Relaxed crystal structures

Ni2Cu3Al3 (R-3m), relaxed in r2SCAN:
{"group": "R-3m", "cell": {"a": 4.056, "c": 20.097}, "sites": [["Cu", "3a", 0, 0, 0], ["Ni", "6c", 0, 0, 0.1272], ["Al", "6c", 0, 0, 0.2491], ["Cu", "6c", 0, 0, 0.3747], ["Al", "3b", 0, 0, 0.5]]}

Ni2Cu3Al3 (Pn-3m), relaxed in r2SCAN:
{"group": "Pn-3m", "origin": 1, "cell": {"a": 5.764}, "sites": [["Cu", "2a", 0, 0, 0], ["Ni", "4b", 0.25, 0.25, 0.25], ["Cu", "4c", 0.75, 0.75, 0.75], ["Al", "6d", 0, 0.5, 0.5]]}

RhPdCu2ZnAl3 (R3m), relaxed in HSEsol:
{"group": "R3m", "cell": {"a": 4.181, "c": 20.723}, "sites": [["Zn", "3a", 0, 0, 0], ["Rh", "3a", 0, 0, 0.126], ["Al", "3a", 0, 0, 0.2507], ["Cu", "3a", 0, 0, 0.3747], ["Al", "3a", 0, 0, 0.4968], ["Cu", "3a", 0, 0, 0.6245], ["Al", "3a", 0, 0, 0.7488], ["Pd", "3a", 0, 0, 0.8735]]}

RhPdCu2ZnAl3 (R3m), relaxed in r2SCAN:
{"group": "R3m", "cell": {"a": 4.201, "c": 20.812}, "sites": [["Zn", "3a", 0, 0, 0], ["Rh", "3a", 0, 0, 0.1255], ["Al", "3a", 0, 0, 0.2513], ["Cu", "3a", 0, 0, 0.3747], ["Al", "3a", 0, 0, 0.4973], ["Cu", "3a", 0, 0, 0.6247], ["Al", "3a", 0, 0, 0.7482], ["Pd", "3a", 0, 0, 0.8739]]}

NiRhCu2ZnAl3 (R3m), relaxed in r2SCAN:
{"group": "R3m", "cell": {"a": 4.136, "c": 20.457}, "sites": [["Zn", "3a", 0, 0, 0], ["Rh", "3a", 0, 0, 0.1295], ["Al", "3a", 0, 0, 0.2526], ["Cu", "3a", 0, 0, 0.3786], ["Al", "3a", 0, 0, 0.505], ["Cu", "3a", 0, 0, 0.6283], ["Al", "3a", 0, 0, 0.7545], ["Ni", "3a", 0, 0, 0.8766]]}

NiRhCu2ZnAl3 (R3m), relaxed in HSEsol:
{"group": "R3m", "cell": {"a": 4.116, "c": 20.381}, "sites": [["Zn", "3a", 0, 0, 0], ["Rh", "3a", 0, 0, 0.1297], ["Al", "3a", 0, 0, 0.252], ["Cu", "3a", 0, 0, 0.3788], ["Al", "3a", 0, 0, 0.5046], ["Cu", "3a", 0, 0, 0.6283], ["Al", "3a", 0, 0, 0.7553], ["Ni", "3a", 0, 0, 0.876]]}

RhPdCu2ZnAl3 (P4mm), relaxed in r2SCAN:
{"group": "P4mm", "cell": {"a": 3.017, "c": 11.596}, "sites": [["Zn", "1a", 0, 0, 0], ["Cu", "1b", 0.5, 0.5, 0.1204], ["Al", "1a", 0, 0, 0.2421], ["Rh", "1b", 0.5, 0.5, 0.3667], ["Al", "1a", 0, 0, 0.4934], ["Pd", "1b", 0.5, 0.5, 0.6267], ["Al", "1a", 0, 0, 0.7576], ["Cu", "1b", 0.5, 0.5, 0.8794]]}

RhPdCu2ZnAl3 (P4/nmm), relaxed in r2SCAN:
{"group": "P4/nmm", "origin": 1, "cell": {"a": 4.278, "c": 11.544}, "sites": [["Zn", "2a", 0, 0, 0], ["Al", "2b", 0, 0, 0.5], ["Al", "4f", 0, 0, 0.243], ["Cu", "2c", 0, 0.5, 0.1231], ["Cu", "2c", 0, 0.5, 0.8805], ["Rh", "2c", 0, 0.5, 0.3693], ["Pd", "2c", 0, 0.5, 0.6284]]}
